Relaxed structures from a DFT study of trimethyl(pyrrolidino)silane adsorbed on bare Cu2O(111)

They can include metastable forms and reference structures, such as a clean host or a free molecule. Learned potentials proposed many of the starting structures, and made any amorphous part.

A slab (C7Cu64H17NO32Si), relaxed in r2SCAN+rVV10 with the first 48 atoms held:
122
Lattice="11.9648 0 0 -5.9824 10.3618 0 0 0 33" pbc="T T F"
O 3.5 1.739 5
O 9.482 1.739 5
O 0.509 6.92 5
O 6.491 6.92 5
Cu -1.04 2.603 5.627
Cu 4.942 2.603 5.627
Cu -4.031 7.784 5.627
Cu 1.951 7.784 5.627
Cu 3.378 0.077 5.687
Cu 9.361 0.077 5.687
Cu 2.124 2.662 5.716
Cu 8.107 2.662 5.716
Cu 0.387 5.258 5.687
Cu 6.369 5.258 5.687
Cu -0.867 7.843 5.716
Cu 5.116 7.843 5.716
O 0.505 3.472 6.111
O 6.487 3.472 6.111
O -2.486 8.653 6.111
O 3.496 8.653 6.111
Cu -2.011 4.684 6.224
Cu 3.971 4.684 6.224
Cu -5.002 9.865 6.224
Cu 0.98 9.865 6.224
O -0.15 0.395 7.472
O 5.833 0.395 7.472
O -3.141 5.576 7.472
O 2.841 5.576 7.472
Cu 0.05 3.676 7.914
Cu 6.032 3.676 7.914
Cu -2.941 8.857 7.914
Cu 3.041 8.857 7.914
Cu 1.334 1.229 8.211
Cu 4.325 1.218 8.158
Cu 7.316 1.229 8.211
Cu 10.307 1.218 8.158
Cu -1.658 6.41 8.211
Cu 1.334 6.399 8.158
Cu 4.325 6.41 8.211
Cu 7.316 6.399 8.158
Cu 2.772 3.872 8.253
Cu 8.754 3.872 8.253
Cu -0.219 9.053 8.253
Cu 5.763 9.053 8.253
O 2.842 2.11 8.836
O 8.824 2.11 8.836
O -0.149 7.291 8.836
O 5.833 7.291 8.836
O -0.371 3.77 9.734
O -3.436 9.203 9.684
O 5.799 3.805 9.76
O 2.863 9.004 9.758
Cu 1.205 4.627 10.238
Cu -1.794 9.886 10.245
Cu 5.821 2.048 10.348
Cu 7.278 4.807 10.289
Cu 2.85 7.241 10.343
Cu 4.284 4.637 10.42
Cu -1.792 4.783 10.376
Cu -3.374 7.499 10.418
Cu 1.333 9.825 10.41
Cu -4.905 10.026 10.516
Cu -0.387 2.121 10.612
Cu 4.268 9.897 10.609
Cu 8.694 1.973 10.656
Cu 2.613 2.305 10.655
Cu 5.713 7.155 10.658
Cu -0.416 7.439 10.653
O 5.758 0.291 10.944
O 2.73 5.482 10.929
O -3.233 5.759 11.021
O 11.627 0.465 11.473
Cu 1.565 5.934 12.345
Cu 4.634 0.822 12.367
O 8.546 1.884 12.492
O 2.281 2.653 12.46
O 5.664 7.021 12.497
O -0.759 7.7 12.464
Cu 8.167 4.869 12.6
Cu 8.613 0.052 12.726
Cu 7.013 8.282 12.658
Cu 2.276 0.844 12.832
Cu 9.89 3.109 12.836
Cu 0.71 3.562 12.807
Cu 4.05 7.875 12.761
Cu 0.965 8.206 12.842
Cu -2.241 8.748 12.755
Cu 4.002 3.098 12.929
Cu 5.724 5.239 12.936
Cu -0.78 5.916 12.92
Cu 7.004 2.774 12.964
O -3.775 9.483 13.35
Cu 11.592 0.364 13.36
O 2.587 8.726 13.39
O -0.826 4.222 13.519
O 5.564 3.593 13.664
H 8.964 1.543 14.864
H -0.241 2.523 14.921
H 7.369 7.763 15.046
H 3.743 9.588 15.018
N 11.494 0.422 15.332
H 2.481 1.04 15.292
H 5.657 7.756 15.478
C 4.127 10.305 15.741
C -0.391 1.881 15.787
C 6.656 8.036 15.826
H -2.773 9.894 15.798
C 9.275 1.204 15.857
C 2.461 0.276 16.075
H 9.964 3.241 16.304
Si -5.202 9.844 16.267
H 0.465 2.029 16.45
H 8.375 1.047 16.454
C 10.25 2.202 16.474
H 6.875 7.432 16.71
H 4.176 9.812 16.717
H 2.769 0.751 17.01
H 10.321 2.036 17.552
C -5.626 9.997 18.092
H 0.238 0.671 18.42
H 5.454 9.438 18.4
H -4.778 9.584 18.648

A slab (C7Cu64H17NO32Si), relaxed in r2SCAN+rVV10 with the first 48 atoms held:
122
Lattice="11.9648 0 0 -5.9824 10.3618 0 0 0 33" pbc="T T F"
O 3.5 1.739 5
O 9.482 1.739 5
O 0.509 6.92 5
O 6.491 6.92 5
Cu -1.04 2.603 5.627
Cu 4.942 2.603 5.627
Cu -4.031 7.784 5.627
Cu 1.951 7.784 5.627
Cu 3.378 0.077 5.687
Cu 9.361 0.077 5.687
Cu 2.124 2.662 5.716
Cu 8.107 2.662 5.716
Cu 0.387 5.258 5.687
Cu 6.369 5.258 5.687
Cu -0.867 7.843 5.716
Cu 5.116 7.843 5.716
O 0.505 3.472 6.111
O 6.487 3.472 6.111
O -2.486 8.653 6.111
O 3.496 8.653 6.111
Cu -2.011 4.684 6.224
Cu 3.971 4.684 6.224
Cu -5.002 9.865 6.224
Cu 0.98 9.865 6.224
O -0.15 0.395 7.472
O 5.833 0.395 7.472
O -3.141 5.576 7.472
O 2.841 5.576 7.472
Cu 0.05 3.676 7.914
Cu 6.032 3.676 7.914
Cu -2.941 8.857 7.914
Cu 3.041 8.857 7.914
Cu 1.334 1.229 8.211
Cu 4.325 1.218 8.158
Cu 7.316 1.229 8.211
Cu 10.307 1.218 8.158
Cu -1.658 6.41 8.211
Cu 1.334 6.399 8.158
Cu 4.325 6.41 8.211
Cu 7.316 6.399 8.158
Cu 2.772 3.872 8.253
Cu 8.754 3.872 8.253
Cu -0.219 9.053 8.253
Cu 5.763 9.053 8.253
O 2.842 2.11 8.836
O 8.824 2.11 8.836
O -0.149 7.291 8.836
O 5.833 7.291 8.836
O -0.358 3.761 9.739
O -3.418 9.209 9.688
O 5.797 3.824 9.758
O 2.842 9.002 9.751
Cu 1.216 4.627 10.239
Cu 5.818 2.069 10.348
Cu 7.28 4.815 10.295
Cu 2.846 7.244 10.348
Cu -1.785 9.902 10.257
Cu 4.283 4.652 10.427
Cu -1.779 4.779 10.372
Cu -3.355 7.505 10.418
Cu 1.322 9.835 10.403
Cu -4.891 10.018 10.518
Cu -0.388 2.11 10.617
Cu 4.263 9.887 10.579
Cu 8.701 1.987 10.662
Cu 2.607 2.308 10.652
Cu 5.757 7.191 10.662
Cu -0.429 7.433 10.651
O 5.76 0.316 10.949
O 2.732 5.493 10.949
O -3.219 5.763 11.009
O 11.625 0.44 11.449
Cu 1.53 5.93 12.339
Cu 4.667 0.836 12.396
O 8.548 1.903 12.503
O 2.288 2.662 12.457
O 5.722 7.089 12.499
O -0.781 7.689 12.461
Cu 8.201 4.896 12.604
Cu 8.592 0.068 12.718
Cu 4.094 7.987 12.682
Cu 7.074 8.34 12.723
Cu 0.717 3.559 12.822
Cu 0.944 8.211 12.817
Cu -2.222 8.772 12.807
Cu 2.32 0.868 12.867
Cu 4.012 3.128 12.906
Cu 9.89 3.119 12.856
Cu 5.756 5.292 12.895
Cu -0.799 5.908 12.932
Cu 7.01 2.808 12.957
O 2.569 8.734 13.343
Cu 5.383 10.321 13.272
O -0.816 4.216 13.537
O -3.718 9.536 13.45
O 5.572 3.651 13.632
H 9.505 1.053 14.76
H 4.401 6.872 14.877
H 1.172 0.982 14.965
H 7.174 7.374 15.016
H -0.377 2.823 15.253
N 5.288 10.304 15.26
H 3.148 7.918 15.533
C 9.966 0.624 15.654
C 0.415 0.871 15.744
C 4.125 7.483 15.741
C 7.132 7.98 15.926
H -4.026 8.71 15.863
C -0.261 2.177 16.126
H 3.278 10.253 16.052
Si 5.443 8.726 16.168
H 0.918 0.43 16.611
C 10.334 1.733 16.629
H 9.596 2.536 16.611
H 4.031 6.805 16.596
H 7.329 7.312 16.77
H 0.316 2.725 16.872
H 10.4 1.352 17.651
C 5.218 9.114 17.992
H 4.206 9.453 18.222
H 5.921 9.845 18.394
H 5.375 8.181 18.542

A slab (C7Cu64H17NO32Si), relaxed in r2SCAN+rVV10 with the first 48 atoms held:
122
Lattice="11.9648 0 0 -5.9824 10.3618 0 0 0 33" pbc="T T F"
O 3.5 1.739 5
O 9.482 1.739 5
O 0.509 6.92 5
O 6.491 6.92 5
Cu -1.04 2.603 5.627
Cu 4.942 2.603 5.627
Cu -4.031 7.784 5.627
Cu 1.951 7.784 5.627
Cu 3.378 0.077 5.687
Cu 9.361 0.077 5.687
Cu 2.124 2.662 5.716
Cu 8.107 2.662 5.716
Cu 0.387 5.258 5.687
Cu 6.369 5.258 5.687
Cu -0.867 7.843 5.716
Cu 5.116 7.843 5.716
O 0.505 3.472 6.111
O 6.487 3.472 6.111
O -2.486 8.653 6.111
O 3.496 8.653 6.111
Cu -2.011 4.684 6.224
Cu 3.971 4.684 6.224
Cu -5.002 9.865 6.224
Cu 0.98 9.865 6.224
O -0.15 0.395 7.472
O 5.833 0.395 7.472
O -3.141 5.576 7.472
O 2.841 5.576 7.472
Cu 0.05 3.676 7.914
Cu 6.032 3.676 7.914
Cu -2.941 8.857 7.914
Cu 3.041 8.857 7.914
Cu 1.334 1.229 8.211
Cu 4.325 1.218 8.158
Cu 7.316 1.229 8.211
Cu 10.307 1.218 8.158
Cu -1.658 6.41 8.211
Cu 1.334 6.399 8.158
Cu 4.325 6.41 8.211
Cu 7.316 6.399 8.158
Cu 2.772 3.872 8.253
Cu 8.754 3.872 8.253
Cu -0.219 9.053 8.253
Cu 5.763 9.053 8.253
O 2.842 2.11 8.836
O 8.824 2.11 8.836
O -0.149 7.291 8.836
O 5.833 7.291 8.836
O -0.336 3.942 9.712
O -3.312 9.084 9.726
O 5.774 3.758 9.755
O 2.812 8.898 9.756
Cu 7.243 4.738 10.342
Cu -1.715 9.847 10.3
Cu 4.258 9.93 10.303
Cu 5.82 2.017 10.386
Cu -0.327 2.233 10.426
Cu 1.234 4.691 10.376
Cu -1.809 4.838 10.4
Cu 2.822 7.171 10.428
Cu -4.781 9.995 10.392
Cu 4.28 4.586 10.458
Cu -3.325 7.389 10.475
Cu 1.322 9.735 10.453
Cu 8.686 1.854 10.654
Cu 2.623 2.155 10.663
Cu 5.763 7.058 10.664
Cu -0.362 7.386 10.652
O 5.81 0.279 11.022
O -0.287 0.508 11.062
O 2.784 5.445 11.099
O 8.667 5.669 11.127
O 8.614 1.594 12.493
O 2.36 2.257 12.497
O 5.762 6.784 12.505
O -0.567 7.517 12.481
Cu 5.334 9.757 12.547
Cu 4.734 0.503 12.553
Cu 8.255 4.599 12.65
Cu 0.801 3.22 12.74
Cu -0.594 5.67 12.722
Cu 9.95 2.827 12.795
Cu 1.939 5.586 12.777
Cu 1.184 8.023 12.808
Cu -2.113 8.489 12.811
Cu 2.355 0.467 12.949
Cu 5.782 4.995 12.944
Cu 7.059 8.046 12.888
Cu 2.837 10.17 12.909
Cu 7.079 2.504 12.985
Cu 4.056 2.809 12.954
Cu 4.22 7.676 12.98
O -0.738 3.968 13.334
O 2.749 8.499 13.593
O -3.637 9.137 13.558
O 5.627 3.341 13.654
H -2.535 6.15 14.245
H 1.474 5.638 14.432
H -0.286 8.244 15.02
H 1.629 3.016 15.119
H 9.18 4.74 15.294
C -2.673 5.83 15.287
H 3.351 4.658 15.564
C 1.451 5.749 15.611
H -3.604 6.277 15.649
H -0.569 3.412 15.816
H 1.704 6.799 15.762
C -0.757 8.139 16.002
H -1.652 8.769 15.999
C 1.596 3.45 16.125
N 0.188 5.377 16.125
C 2.435 4.727 16.155
C 0.171 3.935 16.431
Si -1.225 6.372 16.36
H -0.065 8.536 16.748
H 1.939 2.688 16.824
H 2.701 4.998 17.181
H -0.086 3.785 17.486
C -1.772 6.173 18.137
H -2.096 5.152 18.349
H -2.616 6.832 18.353
H -0.965 6.421 18.83

The free adsorbate (C7H17NSi), relaxed in r2SCAN+rVV10:
26
C7H17NSi
Si 0.23 -1.235 0.175
C -1.207 -2.306 -0.35
H -1.357 -2.267 -1.431
H -1.032 -3.348 -0.073
H -2.138 -1.994 0.129
C 1.824 -1.81 -0.61
H 2.665 -1.174 -0.323
H 2.067 -2.829 -0.3
H 1.755 -1.797 -1.7
C 0.412 -1.335 2.041
H 0.619 -2.356 2.372
H 1.232 -0.705 2.395
H -0.499 -1.003 2.546
C -1.165 2.43 -0.757
C 0.188 2.726 -0.115
C 0.953 1.419 -0.329
N -0.083 0.376 -0.356
C -1.413 0.989 -0.323
H -1.956 3.11 -0.441
H -1.082 2.479 -1.846
H 0.699 3.588 -0.545
H 0.054 2.91 0.955
H 1.506 1.444 -1.278
H 1.689 1.251 0.467
H -1.858 0.977 0.686
H -2.104 0.465 -0.99
